Tetragonal Ba4Hf3SnO12 from first principles

This crystal was modelled from Ba4Hf3TiO12 (Amm2; itself a constructed crystal) by replacing Ti by Sn.

We optimised the atoms and lattice with plane-wave r2SCAN in VASP, keeping the symmetry. We then ran the hybrid HSE06 (VASP) on the result. For comparison we relaxed it with PBEsol (VASP) and the machine-learned potential SevenNet-l3i5.

Computing times, on virtual CPUs of a shared Intel Xeon server
Method | k-points | One run
r2SCAN (VASP) | 2×7×7 | not given
r2SCAN (GPAW) | 2×7×7 | 30 min on 8 CPUs
PBEsol (VASP) | 2×7×7 | not given
TM (VASP) | 2×7×7 | not given
HSE06 (VASP) | 1×4×4 | not given
SevenNet-l3i5 | n/a | under 1 s on 1 CPU
One run is the wall time to compute the 20-atom cell from scratch, at fixed geometry with those k-points, plus any analysis of its bands, orbitals and charges, which differs between methods.

The crystal is tetragonal, P4/mmm (No. 123), with a = 4.161 Å, c = 16.589 Å. Its sites are O 2g (0, 0, 0.1255), 2g (0, 0, 0.3759), 2f (0, 1/2, 0), 2e (0, 1/2, 1/2), 4i (0, 1/2, 0.2504); Sn 1b (0, 0, 1/2); Ba 2h (1/2, 1/2, 0.1256), 2h (1/2, 1/2, 0.3766); Hf 1a (0, 0, 0), 2g (0, 0, 0.2507). Hf has 6 O at 2.08 Å; Sn has 6 O at 2.06 to 2.08 Å.

At 0 K, SevenNet-l3i5 finds no imaginary vibration in a supercell of 80 atoms.

Property | Method and value
Band gap (eV) | r2SCAN gives 3.46, HSE06 gives 4.38, PBEsol gives 2.85
Formation energy (eV/atom) | r2SCAN gives −3.445, PBEsol gives −3.232, SevenNet-l3i5 gives −3.088
Volume per atom (Å³) | r2SCAN gives 14.36, PBEsol gives 14.20, SevenNet-l3i5 gives 14.81
Bulk modulus (GPa) | SevenNet-l3i5 gives 153
Harmonic-mean electron mass (m_e) | r2SCAN gives 0.587

In r2SCAN the gap is indirect; the valence edge is mainly O p; the conduction edge is mainly Sn s and O p.